Relaxed point defects in AlIn3As2Sb2 (P2221)

Each is one defect in a periodic cell, named by the atoms that it adds and removes. Nearby atoms may have rearranged, and its site needn't be the most stable one. Unless it was free, the lattice is the bulk crystal's, which may come from another functional.

Sb in place of one In atom (Al16As32In47Sb33, charge +2), relaxed in r2SCAN+rVV10:
128
Lattice="0 12.3915 -12.3649 0 12.3915 12.3649 12.4152 0 -12.3649" pbc="T T T"
In 12.393 15.359 -21.571
As 10.901 13.856 -20.027
In 9.455 9.298 -18.563
Al 12.239 12.449 -18.512
In 9.452 15.497 -18.542
As 10.922 10.916 -17.075
Sb 7.689 13.904 -17.061
As 10.903 17.117 -17.058
In 6.21 9.474 -15.473
In 9.315 12.296 -15.457
In 12.414 9.477 -15.44
In 12.399 15.674 -15.44
In 9.312 18.483 -15.45
Sb 10.941 7.698 -13.85
Sb 4.731 13.891 -13.875
As 7.695 10.928 -13.844
Sb 10.942 13.893 -13.843
As 7.703 17.129 -13.849
Sb 10.943 20.09 -13.846
In 9.174 9.304 -12.38
Al 0.156 12.336 -12.363
Al 6.384 12.438 -12.375
In 9.167 15.5 -12.387
Al 6.382 18.6 -12.361
Al 6.372 6.182 -12.347
Sb 10.936 4.675 -10.89
As 7.723 7.672 -10.893
Sb 4.734 10.804 -10.915
Sb 10.934 10.873 -10.878
As 1.499 13.898 -10.875
As 7.729 13.864 -10.883
Sb 4.718 17.107 -10.878
Sb 10.925 17.062 -10.871
As 7.722 20.064 -10.88
Sb 10.917 23.269 -10.871
In 9.295 0.107 -9.267
In 3.104 6.258 -9.273
In 9.312 6.299 -9.262
Sb 3.105 12.468 -9.281
In 9.324 12.497 -9.278
In 6.233 15.355 -9.328
In 9.307 18.69 -9.275
In 6.217 21.516 -9.275
In 12.393 21.474 -9.33
In 6.251 9.076 -9.211
Sb 7.683 4.684 -7.667
As 4.714 7.613 -7.669
As 10.916 7.661 -7.668
Sb 7.695 10.89 -7.665
As 4.709 13.876 -7.67
As 10.915 13.851 -7.669
Sb 1.473 17.124 -7.656
Sb 7.673 17.079 -7.653
As 4.713 20.059 -7.668
As 10.919 20.057 -7.665
Sb 7.679 23.281 -7.66
Sb 1.476 10.827 -7.623
In 3.255 3.089 -6.198
Al 6.056 6.177 -6.156
Al 12.236 6.216 -6.152
In 3.327 9.239 -6.152
In 9.46 9.28 -6.183
Al 6.046 12.334 -6.153
Al 12.244 12.391 -6.174
In 3.19 15.519 -6.158
In 9.462 15.481 -6.199
Al 6.034 18.597 -6.172
Al 12.248 18.585 -6.175
In 3.247 21.687 -6.201
As 4.693 4.715 -4.699
Sb 1.469 7.725 -4.7
Sb 7.693 7.706 -4.692
As 4.696 10.909 -4.668
As 10.9 10.919 -4.703
Sb 1.485 13.904 -4.66
Sb 7.674 13.91 -4.71
As 4.704 17.108 -4.697
As 10.901 17.112 -4.702
Sb 1.49 20.109 -4.695
Sb 7.698 20.098 -4.7
As 4.701 23.307 -4.711
In 0.001 3.267 -3.102
In 6.218 3.281 -3.098
In 3.113 6.092 -3.094
In 6.225 9.453 -3.072
In 12.397 9.456 -3.102
In 3.106 12.278 -3.057
In 9.312 12.276 -3.091
In 6.203 15.655 -3.079
In 3.096 18.482 -3.088
In 9.313 18.478 -3.091
In 3.105 24.673 -3.122
As 1.487 4.739 -1.489
Sb 4.73 7.703 -1.481
As 1.494 10.93 -1.469
As 7.71 10.935 -1.478
Sb 4.739 13.892 -1.473
Sb 10.956 13.9 -1.475
As 1.5 17.123 -1.481
As 7.708 17.124 -1.485
Sb 4.755 20.097 -1.486
As 1.499 23.321 -1.509
In 2.888 21.635 -0.059
In 3.012 3.137 -0.048
Al 0.171 6.206 0.017
In 2.962 9.3 -0.006
In 9.163 9.286 -0.02
Al 0.165 12.395 0.021
Al 6.374 12.386 0.022
In 2.952 15.483 -0.011
In 9.161 15.483 -0.012
Al 0.149 18.565 0.007
As 1.507 7.682 1.485
Sb 4.726 10.875 1.492
As 1.513 13.863 1.487
As 7.722 13.865 1.484
Sb 4.73 17.055 1.482
As 1.514 20.02 1.483
In 3.101 6.335 3.095
In 0.004 9.127 3.1
In 3.103 12.495 3.092
In 0.004 15.309 3.09
In 6.214 15.306 3.097
Sb 1.472 10.893 4.702
As 4.708 13.851 4.694
Sb 1.466 17.073 4.707
Al 6.04 12.399 6.191
Sb 1.479 13.906 7.66
